Relaxed surfaces of IrLiAl2 (Fm-3m)

Miller indices refer to the conventional cell with roughly a = 6.0 Å. A slab's termination, or an adsorbate's site, needn't be the most stable one. Unless it was free, the lattice is the bulk crystal's, which may come from another functional.

A (111) slab (12 Al, 6 Ir and 6 Li atoms), relaxed in RPBE:
24
Lattice="4.2988 0 0 0 7.4457 0 0 0 24.8498" pbc="T T F"
Li 0 2.5 7.084
Al 2.149 1.163 8.21
Al 0 5.049 8.157
Ir 2.149 3.7 8.898
Ir 0 0.033 9.036
Al 2.149 6.18 9.66
Al 0 2.515 9.786
Li 0 4.998 10.707
Li 2.149 1.215 10.759
Al 2.149 3.727 11.485
Al 0 0 11.574
Ir 0 2.482 12.425
Ir 2.149 6.205 12.425
Al 0 4.964 13.276
Al 2.149 1.236 13.365
Li 2.149 3.749 14.091
Li 0 7.411 14.142
Al 0 2.449 15.064
Al 2.149 6.229 15.189
Ir 0 4.931 15.813
Ir 2.149 1.263 15.952
Al 2.149 3.801 16.64
Al 0 7.361 16.692
Li 0 2.464 17.765

A (111) slab with H added as an adsorbate (24 Al, 1 H, 12 Ir and 12 Li atoms), relaxed in RPBE with the first 34 atoms held:
49
Lattice="4.2988 7.4457 0 -4.2988 7.4457 0 0 0 24.8498" pbc="T T F"
Li 0 2.5 5.834
Li 0 9.946 5.834
Al 0 5.049 6.907
Al 0 12.494 6.907
Al -2.149 8.609 6.96
Al 2.149 8.609 6.96
Ir -2.149 11.146 7.648
Ir 2.149 11.146 7.648
Ir 0 0.033 7.786
Ir 0 7.479 7.786
Al -2.149 6.18 8.41
Al 2.149 6.18 8.41
Al 0 2.515 8.536
Al 0 9.96 8.536
Li 0 4.998 9.457
Li -2.149 8.661 9.509
Li 2.149 8.661 9.509
Li 0 12.444 9.457
Al -2.149 3.727 10.235
Al 2.149 3.727 10.235
Al 0 0 10.324
Al 0 7.445 10.324
Ir 0 2.482 11.175
Ir -2.149 6.205 11.175
Ir 2.149 6.205 11.175
Ir 0 9.928 11.175
Al 0 4.964 12.026
Al 0 12.41 12.026
Al -2.149 8.682 12.115
Al 2.149 8.682 12.115
Li -2.149 3.749 12.841
Li 2.149 3.749 12.841
Li 0 7.411 12.892
Li 0 14.857 12.892
Al 0.005 2.457 13.857
Al -2.149 6.214 13.928
Al 2.149 6.235 13.928
Al -0.005 9.903 13.857
Ir -0.004 4.939 14.55
Ir -2.149 8.68 14.631
Ir 0.004 12.385 14.55
Ir 2.149 8.709 14.708
Al -2.149 3.779 15.41
Al -0.003 7.365 15.444
Al 0.003 14.811 15.444
Al 2.149 3.896 15.482
Li 0.244 2.53 16.632
Li -0.244 9.976 16.632
H -2.149 10.855 17.117

A (111) slab with H added as an adsorbate (24 Al, 1 H, 12 Ir and 12 Li atoms), relaxed in RPBE with the first 34 atoms held:
49
Lattice="4.2988 7.4457 0 -4.2988 7.4457 0 0 0 24.8498" pbc="T T F"
Li 0 2.5 5.834
Li 0 9.946 5.834
Al 0 5.049 6.907
Al 0 12.494 6.907
Al -2.149 8.609 6.96
Al 2.149 8.609 6.96
Ir -2.149 11.146 7.648
Ir 2.149 11.146 7.648
Ir 0 0.033 7.786
Ir 0 7.479 7.786
Al -2.149 6.18 8.41
Al 2.149 6.18 8.41
Al 0 2.515 8.536
Al 0 9.96 8.536
Li 0 4.998 9.457
Li -2.149 8.661 9.509
Li 2.149 8.661 9.509
Li 0 12.444 9.457
Al -2.149 3.727 10.235
Al 2.149 3.727 10.235
Al 0 0 10.324
Al 0 7.445 10.324
Ir 0 2.482 11.175
Ir -2.149 6.205 11.175
Ir 2.149 6.205 11.175
Ir 0 9.928 11.175
Al 0 4.964 12.026
Al 0 12.41 12.026
Al -2.149 8.682 12.115
Al 2.149 8.682 12.115
Li -2.149 3.749 12.841
Li 2.149 3.749 12.841
Li 0 7.411 12.892
Li 0 14.857 12.892
Al 0 2.473 13.799
Al 0 9.895 13.796
Al -2.148 6.23 13.912
Al 2.148 6.23 13.912
Ir 0 12.378 14.567
Ir 0 4.939 14.709
Ir -2.149 8.708 14.716
Ir 2.149 8.708 14.716
Al -2.113 11.214 15.392
Al 2.113 11.214 15.392
Al 0 14.811 15.446
Al 0 7.429 15.457
H 0 5.556 16.282
Li 0 2.464 16.505
Li 0 9.916 16.542

A (111) slab with H added as an adsorbate (24 Al, 1 H, 12 Ir and 12 Li atoms), relaxed in RPBE with the first 34 atoms held:
49
Lattice="4.2988 7.4457 0 -4.2988 7.4457 0 0 0 24.8498" pbc="T T F"
Li 0 2.5 5.834
Li 0 9.946 5.834
Al 0 5.049 6.907
Al 0 12.494 6.907
Al -2.149 8.609 6.96
Al 2.149 8.609 6.96
Ir -2.149 11.146 7.648
Ir 2.149 11.146 7.648
Ir 0 0.033 7.786
Ir 0 7.479 7.786
Al -2.149 6.18 8.41
Al 2.149 6.18 8.41
Al 0 2.515 8.536
Al 0 9.96 8.536
Li 0 4.998 9.457
Li -2.149 8.661 9.509
Li 2.149 8.661 9.509
Li 0 12.444 9.457
Al -2.149 3.727 10.235
Al 2.149 3.727 10.235
Al 0 0 10.324
Al 0 7.445 10.324
Ir 0 2.482 11.175
Ir -2.149 6.205 11.175
Ir 2.149 6.205 11.175
Ir 0 9.928 11.175
Al 0 4.964 12.026
Al 0 12.41 12.026
Al -2.149 8.682 12.115
Al 2.149 8.682 12.115
Li -2.149 3.749 12.841
Li 2.149 3.749 12.841
Li 0 7.411 12.892
Li 0 14.857 12.892
Al 0 9.914 13.798
Al 0 2.436 13.872
Al -2.162 6.232 13.96
Al 2.162 6.232 13.96
Ir 0 4.94 14.562
Ir 0 12.372 14.564
Ir -2.121 8.716 14.65
Ir 2.121 8.716 14.65
Al -2.134 3.786 15.395
Al 2.134 3.786 15.395
Al 0 7.368 15.438
Al 0 14.751 15.583
Li 0 9.926 16.502
Li 0 2.206 16.674
H 0 0.367 17.173
